Relaxed structures: amorphous Zn64Zr20Sn16 oxide

A learned potential made each cell by melting and quenching, and DFT then relaxed it at 0 K.

A cell of the glass, with its volume free (O57Sn7Zn27Zr8), relaxed in r2SCAN+rVV10:
99
Lattice="10.7372 0 0 0 10.7372 0 0 0 10.7372" pbc="T T T"
Zr 9.209 2.504 0.347
Zn 8.71 7.092 0.414
O 10.63 6.836 0.502
O 2.306 5.056 0.643
Zn 9.699 10.055 0.673
O 4.695 0.361 0.823
Zn 6.868 9.746 1.002
O 2.706 7.631 1.076
O 5.03 5.627 1.229
O 1.982 10.638 1.155
O 0.011 3.457 1.327
O 5.424 8.487 1.298
O 8.48 8.779 1.254
Zn 3.323 1.709 1.426
Zn 6.061 1.958 1.393
O 7.588 5.851 1.466
Zr 3.661 9.332 1.531
O 7.926 2.823 1.929
Zn 3.753 4.401 1.926
Sn 1.245 6.448 1.872
O 9.83 0.793 1.981
Zn 6.096 6.93 2.26
O 6.706 0.417 2.603
O 4.702 2.848 2.638
Zn 8.589 4.679 2.578
Zn 0.844 0.423 2.66
O 1.941 2.123 2.772
O 10.401 5.417 3.08
O 2.275 5.073 3.159
Sn 0.636 3.597 3.306
O 0.895 7.908 3.327
Zr 8.427 1.255 3.46
O 3.808 9.519 3.591
Zn 5.283 0.257 3.917
Zn 5.851 3.679 4.023
O 6.166 7.396 4.128
O 9.787 2.694 4.159
O 7.572 4.647 4.21
O 1.333 0.059 4.543
Zn 10.381 6.83 4.475
Zn 2.578 1.773 4.59
O 9.002 10.566 4.683
O 3.228 7.223 4.843
Sn 1.948 8.835 4.809
O 7.001 2.18 4.927
Sn 2.752 5.233 5.135
O 1.676 3.41 5.168
O 4.757 4.844 5.192
Zn 7.346 6.245 5.214
O 4.23 1.261 5.292
O 8.81 7.495 5.288
Zr 4.94 8.343 5.336
Zn 7.871 9.229 5.418
Zn 8.51 3.556 5.535
O 6.079 10.028 5.532
O 0.902 5.966 5.795
Zn 10.525 10.577 5.885
O 0.512 8.792 6.219
O 3.251 9.324 6.37
Zr 5.855 1.726 6.638
Zn 3.226 0.421 6.886
O 7.116 5.479 6.994
Zn 9.743 7.862 7.007
O 9.511 3.759 7.108
O 3.105 5.352 7.131
Sn 5.137 5.327 7.301
O 5.169 7.535 7.259
O 9.826 0.657 7.487
O 8.206 8.976 7.49
O 5.126 3.349 7.581
O 1.73 1.099 7.802
O 7.321 1.39 7.796
Zr 0.115 2.404 7.806
Sn 1.226 5.771 7.776
O 4.651 0.853 8.126
Zn 3.367 8.348 8.087
Zn 8.654 5.158 8.344
O 10.214 6.589 8.348
Zn 6.777 7.892 8.525
Sn 8.259 10.647 8.615
O 1.068 4.041 8.673
O 2.171 7.11 8.972
Zn 4.408 2.583 9.268
O 4.987 5.632 9.313
O 3.18 9.668 9.547
O 7.612 6.517 9.565
O 6.666 9.602 9.562
Zn 4.99 10.515 9.662
Zr 1.684 0.319 9.802
O 0.07 1.881 9.777
Zn 0.54 7.871 9.78
O 0.108 9.738 9.851
O 8.391 3.958 9.999
O 2.785 2.148 10.322
O 8.431 0.683 10.445
Zn 3.559 6.319 10.487
O 5.732 3.08 10.588
Zn 1.383 3.58 10.567
Zr 6.513 4.968 10.606

A cell of the glass, with its volume free (O57Sn6Zn27Zr9), relaxed in r2SCAN+rVV10:
99
Lattice="10.7279 0 0 0 10.7279 0 0 0 10.7279" pbc="T T T"
O 2.869 8.758 0.235
O 6.971 3.202 0.321
O 0.491 6.764 0.25
Zn 6.613 10.334 0.275
Zn 9.214 6.797 0.513
Zn 1.439 1.694 0.642
Zn 0.718 4.767 0.586
Zn 5.776 7.468 0.59
Zr 8.89 2.915 0.747
Zr 2.468 6.919 0.964
O 9.625 4.741 1.122
Zr 9.722 10.429 1.249
O 7.39 6.425 1.34
O 10.369 1.66 1.417
O 5.84 0.936 1.658
Zn 3.904 0.707 1.759
O 2.274 4.966 1.751
O 6.518 8.947 1.848
O 4.391 6.958 1.972
O 9.325 8.437 1.955
Zn 6.25 2.872 2.082
O 2.327 1.755 2.426
O 8.32 0.242 2.648
O 0.567 10.061 2.607
O 4.672 3.603 2.773
O 8.144 3.227 2.857
Sn 7.59 7.503 2.985
O 1.812 7.571 2.954
Sn 2.663 3.616 3.156
Zn 9.426 4.725 3.191
Zn 4.958 5.483 3.178
Zn 3.685 8.31 3.21
O 4.322 10.178 3.231
Sn 6.443 10.457 3.234
Zr 10.682 8.405 3.579
Zn 1.154 0.792 3.72
O 0.601 4.459 3.839
O 9.299 6.645 3.78
Zn 8.6 1.699 3.957
Zn 1.705 6.07 4.341
O 6.433 6.18 4.269
O 3.373 5.167 4.416
O 6.897 8.823 4.437
O 10.344 1.52 4.674
O 6.911 0.967 4.826
O 2.35 2.64 4.985
O 9.69 9.355 4.994
Zn 3.759 10.401 5.053
O 3.755 8.422 5.206
Zn 0.379 3.223 5.264
O 0.719 7.326 5.446
O 1.705 10.428 5.549
Zn 5.539 7.893 5.697
Zn 3.813 3.808 5.786
O 8.902 4.601 5.775
Zn 9.749 6.469 5.79
O 5.764 3.677 6.002
Zn 10.32 0.198 6.091
O 4.361 1.137 6.051
Sn 6.996 5.315 6.07
Zn 8.129 9.167 6.135
Zn 2.441 1.308 6.507
Sn 6.175 1.755 6.55
O 8.128 7.1 6.613
Zr 2.158 8.392 6.654
O 5.524 6.358 7.01
O 0.099 2.645 7.07
O 7.981 2.235 7.227
O 6.433 8.96 7.166
O 2.815 6.746 7.319
O 2.842 4.153 7.403
O 9.195 10.341 7.559
Zr 9.176 3.843 7.815
O 3.332 9.59 7.955
O 7.588 5.073 8.227
O 0.13 5.013 8.344
Zn 5.197 9.911 8.326
O 5.795 1.033 8.448
O 2.297 1.447 8.394
Sn 1.4 3.311 8.435
Zr 4.068 5.548 8.432
O 0.948 8.524 8.359
Zr 7.037 7.42 8.521
Zn 8.38 1.004 8.739
Zn 9.902 9.178 8.948
Zn 1.004 6.631 8.983
O 4.715 3.731 9.126
Zn 4.163 1.92 9.282
O 9.377 2.784 9.509
O 8.753 7.718 9.51
Zr 2.2 10.006 9.62
O 5.69 6.302 9.681
Zn 6.413 4.411 9.764
O 6.054 8.903 9.82
O 2.787 6.043 9.875
O 0.28 10.272 10.291
O 1.468 3.307 10.37
O 8.319 0.366 10.559
O 3.194 0.799 10.691

A cell of the glass, with its volume free (O57Sn7Zn27Zr8), relaxed in r2SCAN+rVV10:
99
Lattice="10.6925 0 0 0 10.6925 0 0 0 10.6925" pbc="T T T"
Zn 5.718 0.922 0.217
O 10.007 0.96 0.237
O 4.121 5.903 0.293
O 6.592 7.213 0.304
O 9.944 3.751 0.623
O 9.37 6.528 0.568
Zr 0.724 2.357 0.659
O 2.709 3.406 0.741
Zn 8.051 2.889 0.835
O 1.551 6.241 0.838
O 10.645 9.078 0.856
O 6.815 4.376 1.142
Zn 4.381 8.764 1.125
Zn 7.885 6.955 1.74
Zn 1.289 8.004 1.704
Zr 9.22 10.365 1.677
Sn 2.958 5.119 1.849
Zn 10.294 5.385 1.931
O 5.106 1.147 2.037
O 8.266 1.498 2.284
O 2.647 9.22 2.325
O 1.517 1.676 2.418
Zn 3.606 2.213 2.484
O 8.161 8.806 2.599
O 5.191 8.727 2.872
O 4.278 4.127 2.998
O 1.273 4.546 3
Zn 6.21 4.617 2.982
O 0.107 7.196 3.162
Zn 1.611 10.618 3.196
Zn 6.485 1.21 3.321
O 2.972 6.563 3.306
O 6.954 6.431 3.407
O 10.358 10.437 3.358
O 9.3 4.747 3.468
Zn 8.72 2.944 3.613
Zr 3.494 8.429 4.039
Zn 1.054 2.895 4.085
O 6.781 3.037 4.116
Sn 6.739 8.413 4.089
Zn 9.792 8.584 4.061
O 2.952 2.316 4.524
Sn 1.18 6.108 4.458
O 7.113 10.483 4.631
Zn 8.596 6.016 4.723
O 2.68 10.149 4.878
O 10.055 2.369 5.015
Zn 3.677 4.114 4.956
O 8.238 7.922 5.34
O 2.108 7.681 5.391
Zn 10.294 0.494 5.458
O 5.092 8.123 5.457
O 1.932 4.68 5.697
Zn 6.408 3.876 5.833
O 10.502 9.268 5.75
O 10.547 6.237 6.033
Zr 3.15 1.115 6.142
O 4.904 4.963 6.08
O 7.967 5.002 6.235
O 5.11 0.767 6.305
Zr 7.109 0.529 6.514
Zn 9.183 3.499 6.452
O 1.156 0.613 6.701
Zn 4.883 9.412 6.849
Zr 1.533 9.028 6.865
O 7.401 2.492 6.96
Zn 4.407 6.494 7.038
Zn 9.08 8.807 6.999
O 8.923 0.172 7.435
Sn 1.038 5.348 7.437
O 2.924 2.588 7.456
O 3.233 9.965 7.594
Zn 7.56 6.114 7.684
Zn 0.849 2.102 7.835
O 10.512 3.736 7.83
O 2.616 7.114 7.766
O 6.537 9.677 7.777
O 5.77 6.827 8.498
O 8.409 7.698 8.475
O 0.371 8.919 8.481
Zn 6.931 3.038 8.751
O 2.388 4.803 8.892
O 0.243 6.303 9.097
O 7.756 4.817 9.207
O 5.236 3.852 9.288
Zn 8.852 0.526 9.364
Zr 3.384 2.977 9.396
Sn 6.738 8.535 9.462
Zn 3.534 10.102 9.522
O 1.482 1.954 9.621
O 4.111 1.192 9.84
Zn 9.593 5.008 9.839
Sn 2.533 6.633 9.775
Zr 9.976 8.059 9.941
O 7.365 1.687 10.073
Sn 6.022 5.422 10.287
O 2.942 8.477 10.411
O 8.366 9.498 10.358
O 5.408 9.67 10.422

A cell of the glass, with its volume free (O59Sn7Zn27Zr9), relaxed in r2SCAN+rVV10:
102
Lattice="10.6427 0 0 0 10.6427 0 0 0 10.6427" pbc="T T T"
O 0.157 6.278 0.036
O 7.836 3.625 0.133
Zn 2.127 5.974 0.288
Sn 2.701 9.361 0.318
O 3.042 2.684 0.504
O 6.882 9.788 0.457
Zr 9.136 5.06 0.862
O 0.086 3.629 1.149
Sn 10.47 8.062 1.116
O 4.332 10.337 1.171
Zn 6.751 2.532 1.315
Zn 8.448 10.557 1.311
Zr 5.173 5.545 1.362
O 1.798 0.291 1.633
O 7.155 5.989 1.641
O 4.746 7.485 1.828
Zn 5.826 9 1.808
Sn 3.342 1.44 2.034
O 3.074 5.55 2.036
O 1.761 8.169 1.963
O 5.445 3.745 2.212
O 9.691 6.603 2.301
O 9.777 9.524 2.431
O 7.562 1.303 2.561
O 8.664 4.121 2.835
Zn 0.358 3.161 2.972
Zn 0.566 0.009 3.122
Sn 3.191 7.387 3.124
O 2.346 2.721 3.356
O 6.836 9.255 3.416
O 4.622 1.392 3.527
Sn 7.537 5.706 3.612
Zn 2.491 4.608 3.739
Zn 6.174 0.336 3.811
O 10.148 1.647 3.837
Zn 5.25 3.258 4.037
O 3.976 8.957 4.037
Zn 8.674 8.96 3.989
Zr 8.284 2.462 4.122
Zn 10.469 6.504 4.146
O 0.553 4.716 4.156
O 5.667 6.277 4.176
Zn 5.695 8.188 4.649
O 3.019 6.187 4.733
O 8.554 7.053 4.693
O 1.465 0.202 4.808
O 7.068 4.095 4.791
Zn 2.727 1.915 5.136
O 0.83 7.766 5.182
O 6.755 1.48 5.337
Zn 2.921 9.799 5.444
O 9.262 10.109 5.422
O 4.444 3.526 5.724
O 9.263 2.85 5.932
Zn 0.193 4.029 5.941
Zn 5.068 5.488 5.985
Zr 10.538 1.049 6.068
O 6.632 8.711 6.217
O 3.8 0.739 6.367
O 1.378 2.414 6.486
Zn 10.423 8.701 6.547
Zn 7.895 4.298 6.617
Zr 2.181 6.987 6.598
Zn 7.931 7.209 6.705
O 3.427 8.537 6.831
Zn 7.784 10.236 6.84
Zr 5.375 1.973 6.903
O 1.293 5.113 7.045
O 9.304 5.607 6.979
O 6.603 5.83 7.178
Zn 5.154 9.07 7.397
O 0.728 10.276 7.401
O 3.796 5.889 7.474
Zn 2.837 4.119 7.716
O 9.102 0.951 7.797
O 8.855 8.772 7.876
O 6.103 0.259 7.964
Zn 2.512 0.787 8.03
O 6.909 3.142 7.959
O 0.75 7.451 7.995
O 3.892 2.607 8.253
Zr 10.541 5.736 8.561
Zn 6.84 5.104 8.979
Zn 4.442 6.887 9
Zr 10.129 10.202 9.145
Zr 8.424 2.379 9.201
O 10.012 3.636 9.17
O 5.794 8.329 9.158
O 1.054 1.206 9.344
O 3.57 10.296 9.319
O 1.87 4.61 9.517
Zn 7.703 7.98 9.53
O 8.43 6.036 9.683
Sn 5.497 10.506 9.903
Zn 4.555 3.132 9.964
O 5.162 5.081 10.056
O 5.938 1.788 10.34
Sn 1.132 2.911 10.265
O 3.124 7.493 10.26
O 9.122 0.923 10.409
O 0.847 9.237 10.371
O 9.122 8.811 10.498

A cell of the glass, with its volume free (O57Sn7Zn27Zr8), relaxed in r2SCAN+rVV10:
99
Lattice="10.6015 0 0 0 10.6015 0 0 0 10.6015" pbc="T T T"
Zn 2.769 4.254 0.342
O 9.273 2.568 0.431
O 5.138 8.934 0.425
O 6.329 1.124 0.495
O 5.981 4 0.624
Zn 0.039 9.018 0.671
O 3.859 6.036 0.79
O 2.1 8.213 0.851
Zn 8.186 1.032 1.046
Zn 2.445 1.398 1.196
O 6.797 6.497 1.167
O 9.746 7.289 1.342
O 1.226 4.753 1.366
O 3.599 2.988 1.668
Zn 10.216 3.675 1.736
Zn 0.979 6.579 1.711
Zn 5.364 2.066 1.996
Zr 5.327 5.292 2.109
Zn 5.729 9.311 2.217
O 0.662 9.852 2.323
O 0.919 2.267 2.488
O 3.205 0.237 2.599
O 8.959 4.81 2.7
Zr 8.185 6.838 2.673
O 7.59 8.855 2.768
Sn 2.549 8.989 2.791
O 8.72 1.164 2.93
Zn 2.234 3.848 2.952
O 4.4 8.266 3.164
O 5.904 0.489 3.257
O 5.951 3.496 3.283
Sn 0.036 0.783 3.429
O 1.613 7.315 3.426
O 3.815 5.177 3.577
O 6.484 6.109 3.729
Zn 7.753 3.786 3.825
Zr 7.617 10.426 4.159
Zn 4.116 0.597 4.288
O 9.357 7.002 4.411
O 1.269 4.569 4.564
Zn 0.293 8.185 4.607
Zn 5.571 7.569 4.686
O 9.752 9.961 4.698
O 3.541 2.379 4.806
Zn 10.112 5.209 4.927
Zn 2.567 6.194 4.895
Zr 4.716 3.945 4.973
O 1.853 9.716 5.052
O 0.248 1.607 5.326
O 6.965 8.88 5.444
O 8.759 3.865 5.451
Zn 1.79 2.979 5.552
O 7.455 1.116 5.806
O 4.113 7.269 5.882
O 4.435 10.232 5.906
Zn 8.421 7.595 6.026
O 6.242 3.809 6.189
O 1.437 7.466 6.212
O 3.362 4.75 6.342
Zn 9.121 2.103 6.402
Sn 0.434 10.433 6.406
Zr 3.222 8.824 6.715
Zn 6.157 10.133 6.709
O 7.02 6.497 6.822
O 9.724 5.904 6.939
O 9.774 8.754 7.034
Zn 6.354 2.077 7.186
Zr 7.894 4.738 7.234
O 1.734 2.5 7.379
O 1.971 10.308 7.758
O 9.863 0.632 7.882
Sn 0.463 7.051 7.898
O 9.356 3.243 8.039
Sn 3.324 5.428 8.144
Zn 6.127 7.606 8.058
O 7.089 0.102 8.332
O 4.807 1.476 8.309
Zn 0.534 3.701 8.261
O 4.738 8.997 8.327
O 2.631 7.455 8.505
O 6.818 3.402 8.584
Sn 2.765 1.435 8.67
O 1.332 5.337 8.675
Sn 8.832 9.623 8.699
O 4.95 6.289 9.004
O 3.543 3.744 9.255
O 8.204 5.445 9.331
O 7.518 8.264 9.321
O 10.337 8.103 9.447
Zn 10.283 1.459 9.714
Zn 5.302 2.983 9.729
Zr 5.47 10.484 9.712
Zn 8.283 3.547 9.836
O 1.445 2.028 10.101
Zn 6.399 5.553 10.071
O 3.542 0.4 10.234
Zn 8.762 7.015 10.255
Zr 3.726 7.726 10.311
O 9.368 10.417 10.515

A cell of the glass, with its volume free (O57Sn7Zn27Zr8), relaxed in r2SCAN+rVV10:
99
Lattice="10.6357 0 0 0 10.6357 0 0 0 10.6357" pbc="T T T"
O 0.058 0.943 0.076
O 2.822 10.521 0.224
O 2.28 3.572 0.407
O 8.923 6.433 0.423
O 4.792 2.568 0.459
Zn 6.977 9.227 0.461
O 9.021 9.042 0.563
Zn 4.129 4.231 1.141
O 7.107 4.454 1.122
O 3.895 6.122 1.099
Zn 9.319 0.226 1.239
Zn 4.411 10.229 1.156
Zr 9.319 4.528 1.306
Zr 6.55 2.298 1.416
Zn 1.977 6.857 1.376
Zn 1.289 0.045 1.517
O 7.368 0.306 1.527
O 0.92 8.585 1.735
O 8.646 2.511 1.754
O 0.445 5.729 1.801
O 5.609 8.85 1.854
Zr 9.616 7.621 2.011
Zn 1.489 3.983 2.23
Zn 4.778 7.273 2.439
O 5.155 0.784 2.563
O 2.416 1.141 2.832
O 10.388 0.457 2.949
O 8.717 5.845 2.861
O 3.268 4.026 3.032
Zn 6.904 5.012 3.034
O 10.463 3.657 3.108
O 5.847 3.206 3.235
O 8.143 8.694 3.16
O 2.969 7.203 3.259
Sn 6.619 10.084 3.313
Sn 9.296 2.033 3.646
Zr 3.919 2.113 3.732
Zn 1.496 8.398 3.655
O 5.47 6.055 3.828
O 10.502 7.424 4.016
O 8.208 3.684 4.355
O 7.824 0.717 4.468
Zn 1.277 0.824 4.478
Zr 10.069 5.378 4.468
Sn 3.315 5.566 4.463
O 1.397 5.231 4.814
O 5.634 9.084 4.755
Zn 9.031 8.415 4.866
Zn 6.445 7.292 5.036
O 5.314 1.568 5.112
O 2 9.595 5.081
O 8.31 6.647 5.302
O 10.224 1.641 5.432
Zr 6.509 3.221 5.392
O 2.667 1.906 5.469
Zn 3.799 8.816 5.564
O 4.184 4.164 5.797
O 3.787 6.889 5.937
O 9.574 9.539 6.261
O 9.717 4.795 6.404
Sn 8.584 0.592 6.536
Zn 0.807 9.466 6.541
Zn 5.299 0.569 6.633
O 6.546 4.82 6.634
O 7.69 2.36 6.776
Zn 10.126 2.994 6.889
O 6.448 7.26 7.067
Sn 3.112 2.829 7.209
Zr 4.812 5.729 7.338
Zr 8.379 6.002 7.295
O 4.291 9.744 7.265
O 6.957 10.393 7.562
O 5.099 2.31 7.809
O 1.144 3.353 7.77
O 9.759 1.297 8.08
O 9.825 7.25 8.119
O 3.222 4.618 8.327
Sn 5.811 8.716 8.294
O 1.374 9.418 8.351
O 4.18 7.518 8.543
O 2.614 1.356 8.612
Zn 6.608 3.577 8.622
O 8.127 4.796 8.83
Zn 0.957 7.64 8.793
Zn 0.753 0.626 8.942
Zn 3.214 10.04 8.912
Zn 6.128 1.038 9.068
O 5.533 5.233 9.251
Sn 1.397 4.409 9.433
O 7.029 7.857 9.674
Zn 9.02 7.903 9.674
Zn 9.287 2.185 9.814
O 1.717 6.346 9.896
Zn 3.906 6.279 9.892
O 5.388 10.08 9.851
O 7.326 2.192 9.985
O 10.277 3.861 10.258
Zn 7.107 5.819 10.258
Zn 3.078 1.832 10.491
